Relaxed structures from a DFT study of the aqueous equilibrium [MoF(OH)3(H2O)2] + HF ⇌ [MoF2(OH)2(H2O)2] + H2O

They can include metastable forms and fragments. Learned potentials proposed many of the starting structures.

A dissolved species (2 F, 6 H, 1 Mo and 4 O atoms, triplet), relaxed in B3LYP-D4 in a continuum of water:
13
pbc="F F F"
Mo -0.201 0.526 -0.501
F -1.724 1.304 -1.495
F 0.248 -0.713 -1.956
O 0.866 2.023 -1.003
O -1.487 -1.329 -0.118
O -0.987 1.022 1.187
O 1.513 -0.343 0.555
H 1.868 -1.176 0.198
H -0.486 0.825 1.998
H 1.436 -0.474 1.516
H 1.789 2.011 -0.693
H -1.687 -1.522 0.813
H -1.148 -2.155 -0.5

A dissolved species (2 F, 4 H, 1 Mo and 3 O atoms, triplet), relaxed in B3LYP-D4 in a continuum of water:
10
pbc="F F F"
Mo -0.656 0.097 -0.447
F -2.48 0.599 -0.995
F -0.414 -0.99 -2.004
O 1.406 -0.464 0.069
O -1.294 -0.652 1.172
O -0.12 1.913 -0.378
H 1.751 -0.144 0.922
H -0.623 -1.043 1.761
H 1.624 -1.411 0.029
H 0.805 2.095 -0.13

A dissolved species (2 F, 6 H, 1 Mo and 4 O atoms, triplet), relaxed in B3LYP-D4 in a continuum of water:
13
pbc="F F F"
Mo -0.735 0.047 0.161
F -0.443 1.766 1.061
F -2.137 -0.5 1.445
O -2.091 0.533 -1.088
O 0.818 -0.386 1.788
O -0.331 -1.791 -0.254
O 0.801 0.72 -1.255
H -1.783 0.903 -1.934
H 1.344 0.378 2.078
H 1.454 -1.096 1.595
H 0.343 -1.964 -0.933
H 1.297 0.041 -1.744
H 1.464 1.349 -0.92

A dissolved species (2 F, 6 H, 1 Mo and 4 O atoms, singlet), relaxed in B3LYP-D4 in a continuum of water:
13
pbc="F F F"
Mo 0.375 0.897 -0.383
F -0.011 0.822 -2.353
F -1.258 2.043 -0.194
O 1.733 1.882 -0.21
O -1.393 -0.745 -0.358
O 1.412 -0.947 -0.786
O 0.095 0.576 1.749
H -2.113 -0.556 0.265
H 1.411 -1.701 -0.174
H -0.672 1.008 2.164
H 0.156 -0.312 2.137
H 1.386 -1.31 -1.689
H -1.121 -1.656 -0.166

A dissolved species (2 F, 4 H, 1 Mo and 3 O atoms, singlet), relaxed in B3LYP-D4 in a continuum of water:
10
pbc="F F F"
Mo -0.361 -0.096 -0.768
F -2.221 0.608 -0.608
F -1.277 -1.871 -0.765
O 1.038 -1.201 0.366
O 0.018 1.562 0.493
O 0.34 0.246 -2.255
H 1.558 -0.851 1.108
H 0.662 1.561 1.221
H -0.683 2.202 0.71
H 0.925 -2.16 0.498

A dissolved species (2 F, 6 H, 1 Mo and 4 O atoms, singlet), relaxed in B3LYP-D4 in a continuum of water:
13
pbc="F F F"
Mo 0.198 -0.803 -0.639
F -1.511 -1.829 -0.413
F -0.487 -0.209 -2.431
O 1.433 -1.908 -0.95
O -1.335 0.911 0.091
O 0.304 -0.995 1.525
O 1.371 0.996 -0.802
H -1.935 0.643 0.805
H -0.934 1.743 0.392
H -0.436 -1.452 1.963
H 0.534 -0.238 2.087
H 1.235 1.566 -1.579
H 1.563 1.577 -0.048

A dissolved species with 12 outer waters (2 F, 30 H, 1 Mo and 16 O atoms, triplet), relaxed in B3LYP-D4 in a continuum of water:
49
pbc="F F F"
Mo 0.201 1.221 1.077
F 1.557 2.664 0.832
F -0.426 2.098 2.754
O -1.169 2.143 0.109
O 1.966 0.391 2.129
O -0.673 -0.407 1.643
O 0.889 0.216 -0.717
H -1.102 2.093 -0.878
H 2.825 0.563 1.65
H 1.92 -0.594 2.251
H -0.57 -1.203 1.097
H 1.001 -0.773 -0.625
H 1.741 0.552 -1.108
O 1.648 3.513 -1.774
H 1.575 3.368 -0.807
H 0.842 3.086 -2.137
O -2.26 1.761 -4.699
H -1.796 1.67 -5.547
H -2.85 0.991 -4.663
O 3.148 1.26 -1.733
H 2.737 2.148 -1.902
H 3.484 0.94 -2.584
O -3.715 2.316 1.053
H -4.307 2.427 0.294
H -2.801 2.326 0.67
O 1.869 -2.307 2.281
H 1.047 -2.736 2.645
H 2.62 -2.771 2.679
O -1.255 -3.629 0.38
H -0.45 -3.241 -0.025
H -2.001 -3.034 0.128
O 4.238 0.86 0.775
H 4.83 0.093 0.757
H 3.952 0.989 -0.159
O 1.183 -2.404 -0.353
H 1.811 -2.85 -0.941
H 1.574 -2.45 0.557
O -0.497 -3.399 2.987
H -0.848 -3.526 2.066
H -0.462 -4.287 3.374
O -0.557 1.935 -2.551
H -1.155 1.832 -3.33
H -0.157 1.064 -2.383
O -3.419 -2.012 -0.24
H -3.484 -1.365 0.51
H -3.233 -1.469 -1.021
O -3.413 -0.323 1.911
H -2.428 -0.331 1.944
H -3.628 0.595 1.625

A dissolved species with 12 outer waters (2 F, 30 H, 1 Mo and 16 O atoms, triplet), relaxed in B3LYP-D4 in a continuum of water:
49
pbc="F F F"
Mo -1.129 0.538 0.523
F -1.124 2.046 1.814
F -2.756 -0.273 1.326
O -2.232 1.37 -0.791
O 0.038 -0.313 2.254
O -0.659 -1.145 -0.335
O 0.652 1.397 -0.364
H -1.757 1.966 -1.426
H 0.753 0.243 2.665
H 0.415 -1.21 2.087
H 0.136 -1.079 -0.922
H 1.189 0.717 -0.857
H 1.275 1.913 0.235
O -1.512 -0.425 4.635
H -1.046 -0.998 5.263
H -1.014 -0.518 3.793
O 1.199 -0.974 -4.316
H 1.843 -0.565 -4.914
H 0.388 -0.41 -4.385
O -2.458 -2.735 -1.603
H -1.959 -3.369 -2.139
H -1.773 -2.231 -1.095
O 1.723 1.366 3.511
H 0.973 1.759 4.032
H 2.373 1.046 4.155
O -1.044 0.604 -4.333
H -1.379 0.84 -5.211
H -1.819 0.205 -3.848
O 2.222 2.774 1.233
H 2.154 2.309 2.103
H 3.158 2.73 0.988
O -3.105 -0.325 -2.848
H -2.93 -1.235 -2.512
H -2.921 0.25 -2.072
O 1.698 -0.656 -1.665
H 2.272 -1.359 -1.276
H 1.622 -0.807 -2.64
O 0.761 -2.767 1.323
H 0.104 -2.444 0.661
H 0.387 -3.575 1.707
O -0.647 2.253 4.491
H -0.907 2.317 3.547
H -0.995 1.37 4.747
O 3.009 -2.65 -0.305
H 2.284 -2.774 0.351
H 3.774 -2.359 0.215
O -0.616 2.735 -2.579
H 0.072 2.42 -1.963
H -0.692 2.026 -3.259
